Relaxed surfaces of PbInGe4N7 (P31c)

Miller indices refer to the conventional cell with roughly a = 6.2 Å, c = 10.1 Å. A slab's termination, or an adsorbate's site, needn't be the most stable one. Unless it was free, the lattice is the bulk crystal's, which may come from another functional.

A (0001) slab (16 Ge, 4 In, 28 N and 4 Pb atoms), relaxed in r2SCAN with the first 28 atoms held:
52
Lattice="6.1669 0 0 -3.0835 5.3407 0 0 0 33.9795" pbc="T T F"
In 3.083 1.78 11.619
Ge 0 0 12.26
N 4.568 0.636 12.852
N 1.35 1.066 12.852
N 3.332 3.638 12.852
Pb 0 3.56 13.163
Ge 4.533 0.862 14.673
Ge 1.564 0.984 14.673
Ge 3.154 3.494 14.673
N -1.486 2.612 15.203
N 1.564 2.748 15.203
N -0.078 5.321 15.203
N 0 0 15.375
In 0 3.56 16.669
Ge 0 0 17.311
N 0.248 1.703 17.902
N -1.733 4.274 17.902
N 1.485 4.704 17.902
Pb 3.083 1.78 18.214
Ge 0.07 1.846 19.724
Ge -1.52 4.357 19.724
Ge 1.449 4.478 19.724
N 3.005 0.019 20.254
N 4.648 2.593 20.254
N 1.597 2.728 20.254
N 0 0 20.426
In 3.083 1.78 21.719
Ge 0 0 22.361
Ge 0 0 7.446
N 0.582 1.639 7.831
N -1.955 4.017 7.831
N 1.373 5.025 7.831
Pb 3.083 1.78 8.064
Ge 0.142 1.851 9.622
Ge -1.552 4.293 9.622
Ge 1.41 4.538 9.622
N 2.931 0.01 10.154
N 4.693 2.533 10.154
N 1.627 2.798 10.154
N 0 0 10.359
N 4.552 0.631 22.941
N 1.354 1.083 22.941
N 3.344 3.626 22.941
Pb 0 3.56 23.064
Ge 4.592 0.836 24.791
Ge 1.511 0.946 24.791
Ge 3.147 3.559 24.791
N 3.018 0.011 25.287
N 4.648 2.608 25.287
N 1.584 2.721 25.287
N 0 0 25.41
In 0 3.56 26.451

A (10-10) slab (16 Ge, 4 In, 28 N and 4 Pb atoms), relaxed in r2SCAN with the first 20 atoms held:
52
Lattice="6.1669 0 0 0 10.1005 0 0 0 27.0367" pbc="T T F"
N 1.485 5.049 11.484
Ge 1.449 6.871 11.71
Ge 4.647 6.871 11.832
N 4.434 5.049 11.914
Pb 0 0.31 12.628
In 0 3.816 12.628
N 3.332 10.099 12.551
Ge 3.154 1.82 12.694
N 1.564 2.35 13.441
N 1.597 7.401 13.46
N 4.681 2.35 13.576
N 4.648 7.401 13.596
Ge 0.07 6.871 14.342
Pb 3.083 5.361 14.408
In 3.083 8.866 14.408
N 0.248 5.049 14.486
N 1.35 10.099 15.122
Ge 1.564 1.82 15.205
Ge 4.533 1.82 15.326
N 4.568 10.099 15.552
N 5.994 9.585 7.304
Pb 3.472 0.212 7.392
Ge 0.169 1.205 7.624
N 4.781 2.108 8.005
N 1.707 1.901 8.227
In 6.084 8.902 9.333
N 4.224 10.071 9.749
Ge 4.631 1.815 9.807
Ge 1.423 1.748 10.007
N 1.378 10.053 10.469
N 3.065 2.519 10.82
N 6.045 2.292 10.883
N 6.087 7.444 10.874
Ge 3.005 9.368 10.925
N 3.069 7.526 10.991
Ge 3.034 4.371 11.12
Ge 6.117 9.421 15.916
N 6.152 2.475 16.046
Ge 6.089 4.318 16.112
N 3.003 2.393 16.163
N 2.962 7.342 16.153
N 6.148 7.569 16.217
N 4.461 5.003 16.568
Ge 4.506 6.798 17.03
Ge 1.548 6.866 17.23
N 1.14 5.02 17.288
In 3 3.852 17.704
N 4.79 6.951 18.81
N 1.697 7.158 19.032
Ge 3.253 6.255 19.413
Pb 0.389 5.263 19.645
N 2.911 4.535 19.733

A (0001) slab (32 Ge, 8 In, 56 N and 8 Pb atoms), relaxed in r2SCAN with the first 56 atoms held:
104
Lattice="6.1669 0 0 0 10.6815 0 0 0 34.621" pbc="T T F"
In 3.083 1.78 12.26
In 0 7.121 12.26
Ge 0 0 12.902
Ge 3.083 5.341 12.902
N 4.568 0.636 13.493
N 1.35 1.066 13.493
N 3.332 3.638 13.493
N 1.485 5.977 13.493
N 4.434 6.407 13.493
N 0.248 8.979 13.493
Pb 0 3.56 13.805
Pb 3.083 8.901 13.805
Ge 4.533 0.862 15.315
Ge 1.564 0.984 15.315
Ge 3.154 3.494 15.315
Ge 1.449 6.203 15.315
Ge 4.647 6.325 15.315
Ge 0.07 8.835 15.315
N 4.681 2.612 15.845
N 1.564 2.748 15.845
N 6.089 5.321 15.845
N 1.597 7.953 15.845
N 4.648 8.088 15.845
N 3.005 10.662 15.845
N 0 0 16.017
N 3.083 5.341 16.017
In 0 3.56 17.311
In 3.083 8.901 17.311
Ge 0 0 17.952
Ge 3.083 5.341 17.952
N 0.248 1.703 18.543
N 4.434 4.274 18.543
N 1.485 4.704 18.543
N 3.332 7.043 18.543
N 1.35 9.615 18.543
N 4.568 10.045 18.543
Pb 3.083 1.78 18.855
Pb 0 7.121 18.855
Ge 0.07 1.846 20.365
Ge 4.647 4.357 20.365
Ge 1.449 4.478 20.365
Ge 3.154 7.187 20.365
Ge 1.564 9.697 20.365
Ge 4.533 9.819 20.365
N 3.005 0.019 20.895
N 4.648 2.593 20.895
N 1.597 2.728 20.895
N 6.089 5.36 20.895
N 1.564 7.934 20.895
N 4.681 8.069 20.895
N 0 0 21.067
N 3.083 5.341 21.067
In 3.083 1.78 22.361
In 0 7.121 22.361
Ge 0 0 23.002
Ge 3.083 5.341 23.002
In 3.162 8.888 7.121
Ge 3.03 5.356 8.086
Ge 0.064 10.667 8.075
N 0.444 1.661 8.438
N 1.383 9.499 8.403
N 4.591 10.055 8.439
N 4.216 4.111 8.479
N 1.345 4.965 8.458
N 3.483 7.058 8.454
Pb 3.047 1.876 8.681
Pb 0.034 7.04 8.708
Ge 0.092 1.863 10.225
Ge 1.408 4.511 10.243
Ge 4.618 4.326 10.253
Ge 3.18 7.192 10.302
Ge 1.58 9.675 10.269
Ge 4.532 9.827 10.289
N 1.628 2.758 10.734
N 2.997 0.017 10.787
N 4.678 2.574 10.804
N 6.034 5.371 10.774
N 1.557 7.906 10.761
N 4.664 8.099 10.855
N 3.069 5.347 10.993
N 0.013 10.678 10.974
Pb 0.367 3.593 23.403
N 4.495 0.524 23.557
N 1.247 1.203 23.58
N 2.887 3.593 23.574
N 1.493 6.036 23.607
N 4.602 6.125 23.559
N 0.448 9.01 23.591
Pb 2.939 8.984 24.574
Ge 4.513 0.84 25.414
Ge 1.433 0.985 25.448
Ge 3.043 3.584 25.439
Ge 4.607 6.273 25.4
Ge 1.504 6.251 25.478
Ge 0.034 8.909 25.46
N 4.606 8.078 25.743
N 2.931 0.067 25.902
N 4.517 2.613 25.902
N 6.09 0.032 26.025
N 3.078 5.354 26.033
N 1.52 7.992 26.005
N 1.575 2.698 26.096
N 6.111 5.557 26.175
In 6.059 3.618 26.77

A (11-20) slab (32 Ge, 8 In, 56 N and 8 Pb atoms), relaxed in r2SCAN with the first 40 atoms held:
104
Lattice="10.1005 0 0 0 10.6815 0 0 0 27.0009" pbc="T T F"
N 7.401 5.321 11.948
N 2.35 5.36 11.948
N 2.522 0 12.026
Ge 4.458 0 12.026
N 7.573 0 12.026
Ge 9.508 0 12.026
Pb 5.361 3.56 12.026
In 8.866 3.56 12.026
Pb 0.31 7.121 12.026
In 3.816 7.121 12.026
Ge 1.82 1.846 12.097
Ge 6.871 8.835 12.097
N 10.099 1.703 12.275
N 5.049 8.979 12.275
N 5.049 1.066 13.377
N 10.099 9.615 13.377
Ge 1.82 4.478 13.476
N 10.099 4.704 13.511
N 5.049 5.977 13.511
Ge 6.871 6.203 13.476
Ge 6.871 0.984 13.59
N 2.35 2.728 13.624
N 7.401 2.748 13.591
N 2.35 7.934 13.591
N 7.401 7.953 13.624
Ge 1.82 9.697 13.59
N 2.35 0.019 15.032
N 7.401 10.662 15.032
Pb 0.31 1.78 15.11
In 3.816 1.78 15.11
N 2.522 5.341 15.11
Ge 4.458 5.341 15.11
N 7.573 5.341 15.11
Ge 9.508 5.341 15.11
Pb 5.361 8.901 15.11
In 8.866 8.901 15.11
Ge 6.871 3.494 15.18
Ge 1.82 7.187 15.18
N 5.049 3.638 15.358
N 10.099 7.043 15.358
N 4.948 0.658 7.383
N 9.998 10.023 7.383
N 7.577 2.628 7.505
N 2.527 8.053 7.505
Ge 6.626 1.114 7.572
Ge 1.576 9.567 7.572
Pb 9.727 1.391 8.503
Pb 4.676 9.291 8.503
N 5.03 3.657 8.832
N 10.08 7.025 8.832
N 7.648 0.135 8.865
Ge 6.903 3.554 8.922
Ge 1.853 7.128 8.922
N 2.597 10.546 8.865
In 3.833 1.747 9.035
N 7.565 5.317 9.02
N 2.515 5.364 9.02
In 8.883 8.934 9.035
Ge 4.307 5.209 9.214
Ge 9.357 5.473 9.214
N 0.013 4.292 10.274
N 5.063 6.39 10.274
N 5.074 0.568 10.413
Ge 6.888 0.872 10.405
Ge 1.838 9.809 10.405
N 0.024 10.114 10.413
Ge 1.841 4.357 10.467
Ge 6.891 6.324 10.467
N 2.497 2.645 10.561
N 7.265 2.665 10.562
N 2.215 8.017 10.562
N 7.548 8.037 10.561
N 0.042 4.29 16.439
N 5.092 6.391 16.439
Ge 6.925 0.894 16.608
N 2.291 2.563 16.621
N 7.598 2.59 16.622
Ge 1.855 4.343 16.636
Ge 6.906 6.339 16.636
N 2.548 8.092 16.622
N 7.342 8.119 16.621
Ge 1.875 9.788 16.608
N 5.092 0.849 16.738
N 0.042 9.832 16.738
Ge 9.388 0.186 17.945
Ge 4.337 10.495 17.945
N 2.545 0.024 18.116
In 8.905 3.585 18.078
N 2.607 5.191 18.131
N 7.657 5.49 18.131
In 3.855 7.097 18.078
N 7.595 10.658 18.116
Ge 1.878 1.774 18.274
Ge 6.928 8.907 18.274
N 0.018 1.688 18.473
N 5.068 8.994 18.473
Pb 4.614 3.803 18.581
Pb 9.664 6.879 18.581
Ge 1.59 4.31 19.476
Ge 6.64 6.371 19.476
N 2.56 2.799 19.639
N 10.012 4.779 19.628
N 4.961 5.902 19.628
N 7.61 7.882 19.639

A (10-11) slab (24 Ge, 6 In, 42 N and 6 Pb atoms), relaxed in r2SCAN with the first 29 atoms held:
78
Lattice="6.1669 0 0 3.0835 11.4256 0 0 0 28.1845" pbc="T T F"
Ge 3.083 1.444 11.532
Ge 6.237 9.675 11.931
In 6.167 6.174 12.019
N 1.485 1.67 12.371
In 6.167 0.045 12.806
N 4.434 1.468 12.751
N 4.648 9.795 12.839
N 6.089 4.055 12.891
N 3.083 4.198 12.988
N 7.764 9.732 12.959
N 4.434 6.93 13.226
Ge 1.449 3.174 13.422
Ge 4.647 3.117 13.53
N 7.652 6.729 13.606
Ge 3.083 5.909 13.892
Ge 4.647 8.502 14.151
Ge 7.616 8.445 14.258
N 0.248 0.266 15.024
Pb 3.083 0.578 15.101
N 1.597 2.825 15.217
N 4.648 2.762 15.337
N 6.089 8.502 15.285
N 3.083 8.662 15.349
Ge 6.237 1.944 15.749
N 3.332 5.636 15.674
Pb 6.167 5.875 15.888
Ge 3.083 10.373 16.253
In 3.083 3.677 16.74
Ge 3.154 7.179 16.653
N 4.886 3.746 7.849
N 1.414 3.727 7.854
In 3.093 8.288 8.019
Ge 6.236 2.37 8.082
N 3.111 6.227 8.086
N 4.827 1.066 8.209
In 3.157 2.456 8.22
N 1.479 1.085 8.282
N 6.211 6.566 8.316
Ge 1.518 5.421 8.632
Ge 4.719 5.445 8.617
N 4.76 9.346 8.593
N 7.601 9.362 8.572
Ge 6.195 8.297 9.097
Ge 4.578 11.039 9.378
Ge 7.834 11.045 9.352
N 3.384 2.782 10.385
N 1.516 5.178 10.532
N 4.676 5.291 10.51
N 3.11 10.932 10.503
N 6.212 11.168 10.567
Pb 6.071 3.151 10.691
N 6.095 8.145 10.937
Ge 3.124 4.468 11.013
Pb 3.323 8.381 11.286
N 7.56 10.672 16.935
N 7.74 7.411 17.532
In 6.114 8.984 17.494
N 2.984 1.626 17.642
N 4.713 7.153 17.608
N 4.297 10.245 17.595
N 6.123 1.771 17.665
N 7.355 4.642 17.7
Ge 4.53 0.72 18.053
Ge 6.167 3.525 18.558
N 4.468 4.177 18.589
Ge 1.588 1.338 18.81
Ge 7.625 6.128 18.863
Ge 4.536 6.018 19.053
Pb 3.362 9.73 19.637
N 4.816 0.144 19.763
N 1.183 2.877 19.792
N 2.923 6.033 19.962
N 6.134 6.195 19.972
N 6.304 8.978 20.012
N 1.716 0.086 20.138
Ge 6.39 10.74 20.205
Pb 3.092 3.802 20.689
Ge 6.322 7.612 21.239
